Relaxed point defects in SiO2 (C2/c)

Each is one defect in a periodic cell, named by the atoms that it adds and removes. Nearby atoms may have rearranged, and its site needn't be the most stable one. Unless it was free, the lattice is the bulk crystal's, which may come from another functional.

One interstitial C atom (CO64Si32, charge +2), loosely relaxed in r2SCAN:
97
Lattice="7.0933 6.1981 -6.2056 7.0933 -6.1981 -6.2056 -7.2033 6.1981 -6.2057" pbc="T T T"
O 4.983 4.892 -15.936
Si 4.185 7.944 -15.853
O 7.341 5.777 -15.358
O 6.854 3.132 -15.329
O 3.145 6.679 -15.23
Si 6.286 4.605 -15.011
O 2.941 4.113 -14.499
O 4.371 1.664 -13.995
O 11.392 1.71 -13.916
Si 2.146 7.209 -13.646
O 5.928 4.584 -13.448
O 6.849 1.59 -13.193
O 1.734 5.773 -13.041
O 3.416 7.953 -13.026
Si 2.518 4.339 -12.948
Si 5.192 1.146 -12.732
Si 12.201 1.126 -12.633
O 8.84 3.147 -12.464
O 9.13 0.493 -12.375
O 1.59 3.168 -12.419
O 1.802 0.548 -12.261
Si 8.187 1.76 -12.112
O 3.793 4.59 -11.999
Si 5.331 5.1 -12.046
O 5.424 6.709 -11.983
C 1.129 7.911 -12.031
O 0.217 10.825 -12.019
Si 0.856 1.824 -11.927
Si 4.522 8.034 -11.835
O 4.726 1.872 -11.395
O 11.492 1.579 -11.235
O 0.579 8.034 -11.05
O 9.807 -1.507 -10.84
O -1.005 4.526 -10.828
O 6.167 4.484 -10.823
O 7.474 1.687 -10.713
O 3.828 8.1 -10.371
O 0.64 1.923 -10.328
Si 4.255 1.811 -9.824
O 4.937 -1.558 -9.667
O 8.55 4.617 -9.735
Si 3.391 -1.093 -9.602
O 3.302 0.531 -9.572
O 1.324 4.694 -9.609
Si 6.996 5.044 -9.556
Si 10.608 -1.163 -9.513
Si -0.256 4.978 -9.48
O 3.493 3.157 -9.43
O 7.053 -3.112 -9.268
Si 7.085 1.119 -9.267
O -3.649 3.102 -9.277
O 7.26 -0.483 -9.219
O -3.413 5.741 -9.212
O 3.625 5.798 -9.164
O -0.492 6.586 -9.239
Si -3.577 7.352 -9.078
Si 0.071 1.193 -9.019
Si 3.42 7.391 -8.973
O -1.52 1.516 -8.891
O 5.595 1.603 -8.928
Si 2.751 4.463 -8.876
Si 6.311 -1.76 -8.848
O 1.842 7.737 -8.682
Si 0.254 7.887 -8.685
O 2.754 -1.729 -8.264
O 8.203 1.76 -8.285
O -0.845 4.215 -8.185
O 6.415 4.341 -8.235
O 0.829 1.721 -7.704
O 6.064 -1.754 -7.256
O 2.55 4.335 -7.272
O -4.71 4.478 -7.298
Si 2.492 -1.681 -6.675
Si 6.054 4.446 -6.671
O 3.215 1.557 -6.595
Si -1.023 4.412 -6.588
O 6.63 -4.538 -6.455
Si 1.652 1.177 -6.425
O 5.078 5.711 -6.437
O 1.52 -0.438 -6.32
O -1.914 5.758 -6.35
O 5.333 3.101 -6.2
O 5.542 0.495 -5.993
Si -5.342 5.128 -5.963
Si 1.935 5.071 -5.989
Si 5.418 -1.12 -5.93
O -1.712 3.146 -5.917
O 0.382 4.691 -5.858
O 3.866 -1.566 -5.839
Si 4.571 1.774 -5.746
O 1.066 1.854 -5.09
O -4.497 4.584 -4.701
O 4.227 1.894 -4.167
Si 0.708 1.746 -3.519
O -0.238 0.459 -3.228
Si 2.818 -1.714 -2.674
O 2.074 1.53 -2.675

One interstitial C atom (CO64Si32, charge +4), loosely relaxed in r2SCAN:
97
Lattice="7.0933 6.1981 -6.2056 7.0933 -6.1981 -6.2056 -7.2033 6.1981 -6.2057" pbc="T T T"
O 4.814 4.656 -15.831
Si 4.057 7.834 -15.781
O 7.197 5.734 -15.476
O 3.419 9.262 -15.466
O 6.868 3.063 -15.418
Si 6.217 4.498 -15.051
O 2.602 4.258 -14.411
O 11.293 1.664 -13.802
O 5.992 4.62 -13.457
Si 5.225 1.096 -12.878
Si 2.396 4.45 -12.83
Si 12.182 1.132 -12.553
O 6.589 1.797 -12.562
Si 1.499 7.357 -12.59
O 3.033 7.872 -12.613
O 8.888 3.068 -12.474
O 1.488 5.751 -12.484
O 8.858 0.462 -12.256
O 1.574 3.187 -12.237
Si 5.32 5.08 -12.08
O 2.35 0.359 -11.989
O 3.799 4.524 -12.04
O 0.289 10.93 -12.036
Si 8.088 1.828 -11.9
O 5.301 6.706 -11.906
Si 4.431 8.03 -11.875
Si 0.183 2.76 -11.605
O 4.192 1.573 -11.415
O 0.813 8.037 -11.302
O 11.547 1.579 -11.159
C 3.106 0.839 -11.118
O -0.694 4.279 -11.093
O 6.149 4.47 -10.839
O 7.874 1.97 -10.309
O 0.407 1.994 -10.238
O 4.028 8.425 -10.166
Si 3.697 -2.287 -9.781
O 5.112 -1.546 -9.832
O 3.017 0.768 -9.826
O 8.581 4.7 -9.804
Si 0.485 7.933 -9.733
O 1.422 4.628 -9.65
Si -0.145 4.976 -9.577
Si 7.012 5.038 -9.59
Si 10.448 -1.188 -9.488
Si 4.298 1.906 -9.547
O -0.409 6.564 -9.502
O 7.441 -0.456 -9.37
O 3.683 3.299 -9.317
O -3.335 5.697 -9.3
O 3.707 5.875 -9.315
O 10.26 0.412 -9.216
Si -3.55 7.306 -9.166
Si 7.303 1.128 -9.082
Si 6.536 -1.752 -9.037
Si -0.096 1.117 -8.962
O 5.653 1.389 -9.017
Si 2.823 4.59 -8.853
Si 3.428 7.397 -8.906
O 1.858 7.701 -8.89
O -1.667 1.435 -8.719
O 2.999 -2.14 -8.373
O -0.864 4.221 -8.364
O 6.474 4.299 -8.26
O -2.704 7.863 -7.879
O 0.816 1.613 -7.726
O 7.918 1.64 -7.702
O 6.238 -1.716 -7.444
O -4.672 4.513 -7.376
O 2.611 4.525 -7.277
Si 2.644 -1.898 -6.795
O 3.327 1.575 -6.815
Si -1.055 4.349 -6.753
Si 6.131 4.442 -6.692
O 1.799 -0.55 -6.616
Si 1.779 1.061 -6.553
O -1.916 5.717 -6.479
O 6.515 -4.282 -6.436
O 5.2 5.735 -6.446
O 5.429 3.077 -6.23
Si 5.514 -1.171 -6.129
O -1.903 3.136 -6.145
O 4.045 -1.775 -5.971
O 5.567 0.42 -5.998
O 0.34 4.452 -5.983
Si -5.238 4.881 -5.96
Si 1.841 5.049 -5.951
Si 4.622 1.76 -5.823
O 1.232 1.593 -5.143
O -4.396 4.273 -4.752
O 2.618 4.551 -4.642
O 4.186 1.842 -4.281
Si 0.791 1.652 -3.588
O 0.074 3.055 -3.259
O -0.254 0.454 -3.243
Si 2.846 -1.728 -2.765
O 2.109 1.447 -2.671

One interstitial C atom (CO64Si32), loosely relaxed in r2SCAN:
97
Lattice="7.0933 6.1981 -6.2056 7.0933 -6.1981 -6.2056 -7.2033 6.1981 -6.2057" pbc="T T T"
Si 4.145 7.959 -15.92
O 4.907 4.628 -15.828
O 7.226 5.713 -15.296
Si 6.294 4.415 -15.026
O 2.69 4.363 -14.455
O 11.49 1.715 -13.953
O 4.386 1.812 -14.031
O 6.006 4.302 -13.436
O 6.836 1.679 -12.867
Si 2.411 4.409 -12.862
Si 5.266 1.326 -12.764
O 3.175 7.736 -12.773
Si 1.611 7.323 -12.678
Si 12.25 1.187 -12.628
O 1.488 5.709 -12.556
O 1.665 3.073 -12.398
O 9.091 0.462 -12.3
O 8.969 3.102 -12.333
O 1.786 0.439 -12.238
O 5.481 6.582 -12.24
Si 5.362 4.976 -12.122
Si 8.182 1.765 -11.971
O 3.799 4.571 -12.047
Si 4.575 7.896 -11.979
Si 0.898 1.749 -11.922
O 0.1 10.859 -11.923
O 4.656 1.897 -11.386
O 0.962 7.999 -11.368
O 11.615 1.865 -11.307
O -0.876 4.569 -10.934
O 6.152 4.475 -10.805
O 2.304 -1.708 -10.633
O 7.818 1.767 -10.403
O 4.286 8.064 -10.398
O 0.622 1.825 -10.328
Si 4.295 1.771 -9.813
O 1.535 4.7 -9.798
Si 0.693 7.953 -9.774
O 4.885 -1.608 -9.693
Si -0.034 5.042 -9.651
O 3.319 0.503 -9.551
O 8.512 4.607 -9.628
Si 3.341 -1.123 -9.535
Si 10.556 -1.149 -9.545
Si 6.953 5.038 -9.517
O 10.408 0.464 -9.434
O 3.578 3.123 -9.358
O -0.218 6.641 -9.429
O -0.086 9.268 -9.309
O 7.241 -0.509 -9.22
O -3.658 3.101 -9.193
O 3.821 5.777 -9.209
Si 7.191 1.106 -9.076
Si 3.654 7.389 -9.079
Si 0.001 1.128 -9.016
O 5.648 1.566 -8.953
Si -3.581 7.334 -9.014
O 2.091 7.793 -8.978
Si 6.275 -1.774 -8.887
O -1.563 1.523 -8.919
Si 2.879 4.486 -8.926
O -3.491 5.712 -8.903
O -0.571 4.208 -8.383
O 6.317 4.413 -8.177
O 2.833 -1.689 -8.119
O 8.021 1.613 -7.79
O 0.801 1.644 -7.71
O 5.982 -1.804 -7.302
O 2.571 4.414 -7.343
O -4.907 4.266 -7.175
Si -0.875 4.232 -6.803
O 3.184 1.528 -6.616
Si 5.974 4.479 -6.598
O 6.708 -4.583 -6.522
Si 2.526 -1.7 -6.547
Si 1.628 1.129 -6.424
C -2 5.664 -6.43
O -1.657 2.929 -6.317
O 5.021 5.77 -6.316
O 1.505 -0.478 -6.229
O 5.22 3.133 -6.165
O 5.572 0.516 -6.121
Si 5.448 -1.095 -5.968
Si 1.959 5.044 -5.997
O 0.428 4.529 -5.904
O -3.04 5.32 -5.887
Si 4.553 1.735 -5.777
Si -5.411 5.025 -5.832
O 3.894 -1.466 -5.714
O 1.048 1.837 -5.105
O 2.73 4.527 -4.681
O 4.225 1.666 -4.199
Si 0.705 1.751 -3.532
O -0.232 0.458 -3.247
O -0.069 3.078 -3.102
O 2.077 1.585 -2.691
Si 2.743 -1.79 -2.515

One interstitial C atom (CO64Si32, charge -2), loosely relaxed in r2SCAN:
97
Lattice="7.0933 6.1981 -6.2056 7.0933 -6.1981 -6.2056 -7.2033 6.1981 -6.2057" pbc="T T T"
Si 4.177 7.984 -16.018
O 4.828 4.629 -15.806
O 6.938 3.068 -15.421
O 7.177 5.696 -15.303
Si 6.227 4.409 -15.011
O 2.632 4.515 -14.373
O 11.53 1.762 -14.04
O 4.308 1.643 -13.932
O 5.934 4.335 -13.421
O 3.318 7.53 -12.977
O 6.677 1.543 -12.776
Si 2.353 4.511 -12.762
Si 5.128 1.102 -12.65
Si 12.299 1.212 -12.727
Si 1.659 7.519 -12.618
O 8.799 3.096 -12.47
O 1.692 3.069 -12.404
O 1.482 5.842 -12.38
O 1.792 0.277 -12.314
O 9.039 0.463 -12.32
O 5.586 6.629 -12.223
Si 5.341 5.031 -12.105
Si 0.996 1.624 -12.008
Si 8.085 1.739 -12.022
O 3.78 4.635 -11.981
Si 4.572 7.894 -12.045
Si 1.656 10.813 -12.016
O 0.001 10.974 -11.927
O 0.076 8.024 -11.632
C 1.52 8.888 -11.452
O 11.679 1.884 -11.398
O 4.522 1.749 -11.304
O -0.985 4.624 -10.852
O 2.789 -1.433 -10.844
O 6.134 4.504 -10.797
O 4.237 8.014 -10.46
O 0.674 1.738 -10.404
O 7.84 1.794 -10.435
Si 0.738 8.126 -9.976
Si 4.322 1.799 -9.7
O 1.426 4.548 -9.716
O 8.51 4.612 -9.7
O 5.022 -1.478 -9.612
O 10.421 0.508 -9.562
Si -0.09 5.131 -9.598
Si 10.487 -1.105 -9.522
Si 3.473 -1.035 -9.493
Si 6.965 5.047 -9.521
O -0.084 6.716 -9.494
O 7.076 -3.09 -9.287
O 3.628 3.174 -9.283
O 3.381 0.567 -9.235
O -3.483 5.718 -9.156
O 3.708 5.784 -9.163
O 7.355 -0.468 -9.145
Si 0.016 1.114 -9.085
Si 7.285 1.156 -9.067
Si -3.545 7.329 -9.055
Si 3.58 7.414 -9.105
O -1.535 1.573 -8.999
O 5.739 1.625 -8.948
Si 2.797 4.478 -8.867
O 2.048 7.822 -8.939
Si 6.391 -1.726 -8.813
O -0.733 4.443 -8.275
O 2.809 -1.764 -8.221
O 6.355 4.395 -8.191
O 8.184 1.674 -7.869
O 0.798 1.643 -7.768
O -4.762 4.317 -7.288
O 2.456 4.387 -7.288
O 6.09 -1.817 -7.232
Si -1.074 4.43 -6.701
O 6.766 -4.603 -6.6
Si 2.477 -1.757 -6.648
Si 5.925 4.509 -6.633
O 3.091 1.634 -6.472
Si 1.571 1.139 -6.444
O -2.036 5.688 -6.372
O 4.964 5.807 -6.431
O 1.528 -0.48 -6.317
O -1.791 3.06 -6.291
O 5.072 3.204 -6.271
O 5.334 0.454 -6.217
Si 5.39 -1.132 -5.951
Si 1.843 5.05 -5.959
O 3.854 -1.642 -5.812
Si 4.54 1.787 -5.758
O 0.288 4.616 -5.84
O 0.884 1.804 -5.148
O 2.607 4.537 -4.626
O 4.356 1.779 -4.15
Si 0.692 1.757 -3.549
O -0.222 0.466 -3.199
O 3.567 -3.069 -3.139
O 2.117 1.617 -2.807
Si 2.778 -1.77 -2.625

One interstitial C atom (CO64Si32, charge -1, atomic moments summing to 0.5 μB), loosely relaxed in r2SCAN:
97
Lattice="7.0933 6.1981 -6.2056 7.0933 -6.1981 -6.2056 -7.2033 6.1981 -6.2057" pbc="T T T"
Si 4.184 7.959 -15.957
O 4.904 4.637 -15.845
O 7.207 5.72 -15.267
Si 6.283 4.417 -15.03
O 2.701 4.389 -14.443
O 11.504 1.661 -13.965
O 4.362 1.804 -14.003
O 5.977 4.292 -13.446
Si 2.407 4.433 -12.853
O 6.727 1.572 -12.813
O 3.174 7.745 -12.791
Si 12.306 1.134 -12.664
Si 5.135 1.235 -12.683
Si 1.608 7.345 -12.683
O 1.484 5.732 -12.546
O 1.652 3.106 -12.396
O 8.852 3.114 -12.405
O 1.883 0.49 -12.309
O 9.055 0.484 -12.291
O 5.479 6.585 -12.27
Si 5.354 4.98 -12.134
Si 0.938 1.734 -11.962
Si 8.101 1.764 -11.982
O 3.787 4.602 -12.029
Si 4.57 7.894 -11.984
O 0.289 10.919 -12.048
O 4.564 1.968 -11.354
O 0.972 8.023 -11.372
O 11.662 1.794 -11.342
O -0.929 4.545 -10.871
O 6.167 4.488 -10.834
O 2.17 -1.762 -10.536
O 0.642 1.781 -10.369
O 7.803 1.789 -10.394
O 4.265 8.016 -10.402
Si 4.253 1.76 -9.781
Si 0.692 7.972 -9.784
O 4.934 -1.654 -9.662
O 8.551 4.638 -9.718
O 1.462 4.654 -9.732
Si 3.375 -1.168 -9.614
Si 6.992 5.036 -9.555
Si -0.097 5.057 -9.588
Si 10.556 -1.131 -9.544
O 3.32 0.47 -9.511
O -0.229 6.668 -9.465
O 10.437 0.483 -9.423
O -3.629 3.116 -9.31
O 3.528 3.093 -9.277
O -0.103 9.269 -9.304
O 7.26 -0.502 -9.18
O 3.765 5.741 -9.204
Si 7.178 1.115 -9.072
Si 3.634 7.355 -9.078
Si 0.028 1.133 -9.031
O 5.631 1.557 -8.952
O -3.455 5.736 -9.041
Si -3.55 7.358 -9.032
O 2.079 7.787 -8.971
Si 6.307 -1.783 -8.852
O -1.528 1.57 -8.936
Si 2.821 4.461 -8.878
O -0.663 4.337 -8.273
O 2.909 -1.735 -8.151
O 6.373 4.368 -8.233
O 8.005 1.63 -7.787
O 0.853 1.67 -7.748
O 6.026 -1.817 -7.261
O -4.831 4.261 -7.288
O 2.529 4.427 -7.294
Si -1.015 4.345 -6.688
O 6.748 -4.589 -6.569
Si 2.523 -1.73 -6.608
O 3.221 1.6 -6.591
Si 6.138 4.463 -6.628
Si 1.669 1.155 -6.453
O 5.122 5.719 -6.357
O 1.559 -0.455 -6.302
O -1.666 2.935 -6.281
C -2.208 5.647 -6.277
O 5.373 3.113 -6.168
O 5.542 0.48 -6.08
Si 1.89 5.066 -5.967
Si 5.427 -1.134 -5.937
O 0.363 4.573 -5.856
Si -5.128 5.05 -5.869
Si 4.605 1.77 -5.764
O 3.878 -1.552 -5.729
O -3.289 5.225 -5.619
O 1.048 1.827 -5.129
O 2.697 4.56 -4.664
O 4.268 1.767 -4.185
Si 0.723 1.747 -3.55
O -0.221 0.457 -3.262
O -0.022 3.079 -3.083
O 2.098 1.583 -2.724
Si 2.794 -1.768 -2.614

One interstitial C atom (CO64Si32, charge +1, atomic moments summing to 0.6 μB), loosely relaxed in r2SCAN:
97
Lattice="7.0933 6.1981 -6.2056 7.0933 -6.1981 -6.2056 -7.2033 6.1981 -6.2057" pbc="T T T"
Si 4.181 7.953 -15.981
O 4.944 4.712 -15.937
O 7.288 5.74 -15.38
O 6.915 3.12 -15.303
Si 6.254 4.552 -15.011
O 2.818 4.342 -14.478
O 4.382 1.701 -14.008
O 11.504 1.708 -14.008
O 5.903 4.578 -13.444
O 6.881 1.632 -13.157
Si 1.765 7.372 -13.084
O 3.307 7.797 -13.01
Si 2.444 4.462 -12.915
Si 5.255 1.169 -12.774
O 1.524 5.809 -12.788
Si 12.297 1.188 -12.692
O 8.931 3.12 -12.419
O 1.66 3.162 -12.423
O 9.106 0.437 -12.276
O 1.896 0.528 -12.299
Si 8.199 1.754 -12.084
Si 5.31 5.135 -12.061
Si 0.932 1.801 -11.984
O 3.754 4.697 -11.999
O 5.45 6.748 -12.012
O 0.205 10.901 -12.026
Si 4.458 8.009 -11.876
C 1.105 8.282 -11.585
O 4.758 1.861 -11.417
O 11.676 1.855 -11.363
O 6.139 4.525 -10.824
O -0.994 4.596 -10.837
O 0.662 7.61 -10.674
O 7.575 1.766 -10.625
O 0.626 1.858 -10.396
O 3.773 8.063 -10.401
Si 4.277 1.806 -9.856
O 4.943 -1.561 -9.672
O 8.523 4.602 -9.699
Si 3.399 -1.094 -9.601
Si 10.578 -1.137 -9.6
O 3.321 0.528 -9.584
O 1.313 4.676 -9.612
Si 6.98 5.07 -9.558
O 10.399 0.48 -9.493
O 3.487 3.141 -9.46
Si -0.27 4.944 -9.448
O -3.643 3.103 -9.314
O 7.262 -0.464 -9.231
Si 7.121 1.144 -9.22
O -3.454 5.733 -9.154
O 3.645 5.766 -9.175
Si 0.037 1.158 -9.072
Si -3.55 7.348 -9.083
O -1.544 1.494 -8.953
O -0.542 6.487 -8.983
Si 3.448 7.359 -8.979
Si 6.33 -1.749 -8.869
O 5.605 1.616 -8.946
Si 2.746 4.444 -8.893
Si 0.333 7.837 -8.838
O 1.907 7.683 -8.54
O 2.764 -1.736 -8.265
O -0.865 4.091 -8.211
O 6.354 4.424 -8.226
O 8.108 1.751 -8.091
O 0.841 1.676 -7.77
O 6.085 -1.783 -7.272
O 2.536 4.328 -7.294
O -4.717 4.396 -7.28
Si 2.515 -1.691 -6.671
Si 6.03 4.501 -6.651
O 6.76 -4.594 -6.604
O 3.224 1.558 -6.619
Si -1.065 4.386 -6.63
Si 1.658 1.163 -6.474
O -1.895 5.77 -6.413
O 5.067 5.773 -6.366
O 1.527 -0.452 -6.333
O 5.328 3.135 -6.199
O 5.593 0.527 -6.101
Si 5.456 -1.087 -5.964
O -1.855 3.168 -5.968
Si 1.905 5.01 -5.982
Si -5.326 5.11 -5.968
O 3.892 -1.482 -5.863
O 0.348 4.609 -5.892
Si 4.594 1.774 -5.788
O 1.059 1.854 -5.152
O 2.687 4.496 -4.675
O -4.502 4.581 -4.688
O 4.297 1.797 -4.2
Si 0.736 1.776 -3.571
O -0.2 0.488 -3.263
O -0.027 3.108 -3.123
Si 2.806 -1.755 -2.661
O 2.112 1.603 -2.739

One interstitial C atom (CO64Si32, charge +3, atomic moments summing to 0.7 μB), loosely relaxed in r2SCAN:
97
Lattice="7.0933 6.1981 -6.2056 7.0933 -6.1981 -6.2056 -7.2033 6.1981 -6.2057" pbc="T T T"
O 4.968 4.648 -16.004
Si 4.233 7.973 -16.018
O 7.288 5.808 -15.516
Si 6.364 4.507 -15.206
O 2.829 4.422 -14.562
O 11.459 1.732 -13.952
O 4.318 1.757 -13.902
O 6.077 4.497 -13.59
Si 2.43 4.233 -13.069
O 3.203 7.622 -12.764
Si 12.284 1.124 -12.706
O 6.654 1.61 -12.717
O 1.609 2.954 -12.73
Si 5.098 1.225 -12.567
Si 1.627 7.349 -12.617
O 1.53 5.598 -12.352
O 9.008 0.523 -12.281
O 8.702 3.163 -12.33
Si 6.465 5.376 -12.322
O 5.691 6.766 -12.288
O 1.899 0.413 -12.243
O 0.244 10.738 -12.089
Si 0.92 1.678 -12.031
Si 8.037 1.76 -11.901
Si 4.58 7.913 -11.928
O 3.432 4.618 -11.793
O 11.707 1.855 -11.392
O 4.461 1.935 -11.282
O 0.939 7.884 -11.293
C 2.422 5.338 -11.176
O 6.468 4.575 -10.938
O -1.306 4.608 -10.761
O 0.692 1.95 -10.456
O 4.217 7.901 -10.368
O 7.797 1.769 -10.306
O 1.788 4.806 -10.124
Si 10.627 -1.094 -9.721
Si 4.224 1.734 -9.695
Si 0.616 7.901 -9.704
O 4.886 -1.661 -9.577
Si 3.345 -1.17 -9.545
O 3.275 0.443 -9.461
O 10.478 0.5 -9.52
Si 7.107 5.08 -9.526
Si -1.304 5.377 -9.362
O -0.525 6.767 -9.372
O -3.554 3.147 -9.339
O 0.006 9.334 -9.345
O 7.108 -3.117 -9.193
Si 0.066 1.229 -9.159
O 3.511 3.042 -9.114
O -3.076 5.75 -9.11
O 7.246 -0.547 -9.049
Si 7.155 1.069 -9.008
O -1.491 1.604 -8.984
O 3.883 5.695 -8.982
Si 3.599 7.301 -9.013
Si -3.48 7.457 -9.043
O 5.61 1.505 -8.899
O 1.998 7.596 -8.923
Si 6.274 -1.818 -8.77
Si 2.861 4.458 -8.838
O 6.457 4.326 -8.282
O 2.594 -1.748 -8.225
O -0.933 4.457 -8.124
O 0.83 1.729 -7.817
O 8.016 1.535 -7.712
O 2.146 4.444 -7.408
O -4.563 4.401 -7.252
O 5.937 -1.89 -7.178
Si 2.315 -1.73 -6.66
Si 6.056 4.426 -6.708
O 6.76 -4.745 -6.63
Si 1.547 1.272 -6.472
O 3.13 1.446 -6.534
Si -1.19 4.507 -6.505
O 1.136 -0.439 -6.361
O 5.09 5.7 -6.405
O 5.234 3.106 -6.311
O -2.134 5.806 -6.235
O 5.495 0.484 -6.1
O -1.907 3.141 -6.107
Si 5.246 -1.112 -5.968
Si 1.751 5.112 -5.988
Si -5.298 5.003 -5.931
O 3.636 -1.348 -5.84
Si 4.55 1.767 -5.801
O 0.205 4.704 -5.724
O 0.969 1.892 -5.121
O 2.683 4.562 -4.775
O -4.52 4.455 -4.633
O 4.312 1.859 -4.192
Si 0.719 1.761 -3.519
O 1.63 -1.358 -3.438
O -0.222 0.48 -3.235
O 2.141 1.443 -2.784
Si 2.943 -1.742 -2.609
